Relaxed crystal structures

Ag2V3SeS6 (P-62m), relaxed in r2SCAN:
{"group": "P-62m", "cell": {"a": 5.517, "c": 7.847}, "sites": [["Ag", "2c", "1/3", "2/3", 0], ["V", "3g", 0.3358, 0, 0.5], ["Se", "1a", 0, 0, 0], ["S", "2e", 0, 0, 0.3188], ["S", "4h", "1/3", "2/3", 0.3148]]}

VS2 (P-3m1), relaxed in r2SCAN:
{"group": "P-3m1", "cell": {"a": 3.269, "c": 5.992}, "sites": [["V", "1a", 0, 0, 0], ["S", "2d", "1/3", "2/3", 0.2368]]}

V3S4 (C2/m), relaxed in r2SCAN:
{"group": "I2/m", "cell": {"a": 6.013, "b": 3.401, "c": 11.377, "beta": 91.83}, "sites": [["V", "2a", 0, 0, 0], ["V", "4i", 0.9675, 0, 0.2596], ["S", "4i", 0.3412, 0, 0.3645], ["S", "4i", 0.3293, 0, 0.8835]]}

V3S4 (C2/m), no spin, relaxed in r2SCAN:
{"group": "I2/m", "cell": {"a": 5.814, "b": 3.184, "c": 11.398, "beta": 92.28}, "sites": [["V", "2a", 0, 0, 0], ["V", "4i", 0.9392, 0, 0.2585], ["S", "4i", 0.3385, 0, 0.3618], ["S", "4i", 0.3356, 0, 0.8916]]}

AgV2S4 (I41/amd), relaxed in r2SCAN:
{"group": "I4_1/amd", "origin": 2, "cell": {"a": 7.059, "c": 10.577}, "sites": [["Ag", "4a", 0, 0.75, 0.125], ["V", "8d", 0, 0, 0.5], ["S", "16h", 0, 0.0193, 0.2693]]}

AgV2S4 (C2/m), relaxed in r2SCAN:
{"group": "I2/m", "cell": {"a": 5.945, "b": 3.364, "c": 12.761, "beta": 92.33}, "sites": [["Ag", "2a", 0, 0, 0], ["V", "4i", 0.9683, 0, 0.2516], ["S", "4i", 0.3376, 0, 0.3483], ["S", "4i", 0.3428, 0, 0.8673]]}

AgV3S6 (P-1), relaxed in r2SCAN:
{"group": "P-1", "cell": {"a": 5.767, "b": 5.846, "c": 7.085, "alpha": 96.47, "beta": 101.99, "gamma": 119.32}, "sites": [["Ag", "1a", 0, 0, 0], ["V", "1g", 0, 0.5, 0.5], ["V", "2i", 0.3846, 0.2013, 0.5113], ["S", "2i", 0.0889, 0.9069, 0.6897], ["S", "2i", 0.2346, 0.764, 0.2871], ["S", "2i", 0.4258, 0.5755, 0.717]]}

AgV2S4 (C2/m), relaxed in r2SCAN:
{"group": "I2/m", "cell": {"a": 5.934, "b": 3.333, "c": 14.326, "beta": 98.08}, "sites": [["Ag", "2a", 0, 0, 0], ["V", "4i", 0.5349, 0, 0.2481], ["S", "4i", 0.1404, 0, 0.1632], ["S", "4i", 0.8637, 0, 0.3561]]}

VSeS (P21/m), relaxed in r2SCAN:
{"group": "P2_1/m", "cell": {"a": 5.987, "b": 3.292, "c": 6.003, "beta": 90.11}, "sites": [["V", "2e", 0.2147, 0.25, 1.0038], ["Se", "2e", 0.5766, 0.25, 0.236], ["S", "2e", 0.9192, 0.25, 0.7537]]}

AgV3S6 (P31m), relaxed in r2SCAN:
{"group": "P31m", "cell": {"a": 5.803, "c": 6.877}, "sites": [["Ag", "1a", 0, 0, 0.085], ["V", "3c", 0.3683, 0, 0.5654], ["S", "1a", 0, 0, 0.7383], ["S", "2b", "1/3", "2/3", 0.7783], ["S", "3c", 0.6755, 0, 0.3606]]}

VS (Cmcm), relaxed in r2SCAN:
{"group": "Cmcm", "cell": {"a": 3.631, "b": 5.944, "c": 5.831}, "sites": [["V", "4a", 0, 0, 0], ["S", "4c", 0, 0.3413, 0.25]]}

V5S4 (I4/m), relaxed in r2SCAN:
{"group": "I4/m", "cell": {"a": 8.931, "c": 3.166}, "sites": [["V", "2a", 0, 0, 0], ["V", "8h", 0.3004, 0.3799, 0], ["S", "8h", 0.0643, 0.2715, 0]]}

AgV3S6 (P31m), relaxed in PBEsol:
{"group": "P31m", "cell": {"a": 5.543, "c": 6.966}, "sites": [["Ag", "1a", 0, 0, 0.09], ["V", "3c", 0.3718, 0, 0.5757], ["S", "1a", 0, 0, 0.7523], ["S", "2b", "1/3", "2/3", 0.7913], ["S", "3c", 0.6798, 0, 0.3684]]}
